Relaxed structures: CdPSeS2

In CdPSeS2, every S atom was replaced by O or Te. Each began in the structure of CdPSeS2, and the atoms and the lattice relaxed within its symmetry.

CdPSeS2 (C2/m), relaxed in PBEsol+D3(BJ) (GPAW):
{"group": "C2/m", "cell": {"a": 6.249, "b": 10.627, "c": 6.763, "beta": 107.77}, "sites": [["Cd", "4g", 0, 0.1695, 0], ["P", "4i", 0.0633, 0.5, 0.1742], ["S", "8j", 0.2458, 0.34, 0.2623], ["Se", "4i", 0.2385, 0.5, 0.7241]]}

CdPSeS2 (C2/m), relaxed in r2SCAN+D4 (VASP):
{"group": "C2/m", "cell": {"a": 6.387, "b": 10.844, "c": 7.105, "beta": 106.95}, "sites": [["Cd", "4g", 0, 0.168, 0], ["P", "4i", 0.0599, 0.5, 0.165], ["S", "8j", 0.2357, 0.344, 0.2472], ["Se", "4i", 0.2358, 0.5, 0.737]]}

CdPSeS2 (C2/m), relaxed in LDA (CP2K):
{"group": "C2/m", "cell": {"a": 6.295, "b": 10.691, "c": 6.929, "beta": 107.19}, "sites": [["Cd", "4g", 0, 0.1677, 0], ["P", "4i", 0.0609, 0.5, 0.1691], ["S", "8j", 0.2397, 0.3414, 0.2548], ["Se", "4i", 0.2397, 0.5, 0.7308]]}

CdPSeO2 (C2/m), relaxed in rVV10 (our DFT code):
{"group": "C2/m", "cell": {"a": 6.054, "b": 9.617, "c": 6.489, "beta": 91.15}, "sites": [["Cd", "4g", 0, 0.1702, 0], ["O", "8j", 0.1615, 0.3612, 0.2046], ["P", "4i", 0.0359, 0.5, 0.165], ["Se", "4i", 0.1951, 0, 0.303]]}

CdPSeO2 (C2/m), relaxed in r2SCAN+D3(BJ) (our DFT code):
{"group": "C2/m", "cell": {"a": 5.922, "b": 9.47, "c": 6.549, "beta": 93.9}, "sites": [["Cd", "4g", 0, 0.171, 0], ["O", "8j", 0.1768, 0.3611, 0.1968], ["P", "4i", 0.0467, 0.5, 0.1608], ["Se", "4i", 0.2153, 0, 0.2972]]}

CdPSeTe2 (C2/m), unstable to distortion according to a learned potential, relaxed in rVV10 (our DFT code):
{"group": "C2/m", "cell": {"a": 6.844, "b": 12.363, "c": 7.148, "beta": 100.15}, "sites": [["Cd", "4g", 0, 0.17, 0], ["P", "4i", 0.0158, 0.5, 0.1644], ["Se", "4i", 0.2119, 0, 0.2363], ["Te", "8j", 0.212, 0.3357, 0.2834]]}

CdPSeTe2 (C2/m), unstable to distortion according to a learned potential, relaxed in r2SCAN+D3(BJ) (our DFT code):
{"group": "C2/m", "cell": {"a": 6.747, "b": 12.121, "c": 7.175, "beta": 98.72}, "sites": [["Cd", "4g", 0, 0.1688, 0], ["P", "4i", 0.0119, 0.5, 0.1599], ["Se", "4i", 0.2082, 0, 0.2314], ["Te", "8j", 0.2046, 0.3363, 0.2739]]}

CdPSeTe2 (C2/m), unstable to distortion according to a learned potential, relaxed in PBEsol+D3(BJ) (GPAW):
{"group": "C2/m", "cell": {"a": 6.54, "b": 11.918, "c": 6.707, "beta": 98.94}, "sites": [["Cd", "4g", 0, 0.1719, 0], ["P", "4i", 0.0116, 0.5, 0.1694], ["Se", "4i", 0.1959, 0, 0.2421], ["Te", "8j", 0.2096, 0.3334, 0.2966]]}

CdPSeTe2 (C2/m), unstable to distortion according to a learned potential, relaxed in r2SCAN+D4 (VASP):
{"group": "C2/m", "cell": {"a": 6.766, "b": 12.145, "c": 7.226, "beta": 98.47}, "sites": [["Cd", "4g", 0, 0.1687, 0], ["P", "4i", 0.0113, 0.5, 0.1585], ["Se", "4i", 0.2087, 0, 0.2304], ["Te", "8j", 0.2033, 0.3366, 0.2717]]}

CdPSeTe2 (C2/m), unstable to distortion according to a learned potential, relaxed in LDA (CP2K):
{"group": "C2/m", "cell": {"a": 6.655, "b": 11.981, "c": 7.01, "beta": 99.87}, "sites": [["Cd", "4g", 0, 0.1692, 0], ["P", "4i", 0.0138, 0.5, 0.1629], ["Se", "4i", 0.2057, 0, 0.2348], ["Te", "8j", 0.2123, 0.3338, 0.2821]]}
